Relaxed crystal structures

Y5GeS4 (I4/m), relaxed in PBEsol:
{"group": "I4/m", "cell": {"a": 8.754, "c": 5.537}, "sites": [["Ge", "2a", 0, 0, 0], ["Y", "2b", 0, 0, 0.5], ["Y", "8h", 0.302, 0.8995, 0], ["S", "8h", 0.3989, 0.199, 0]]}
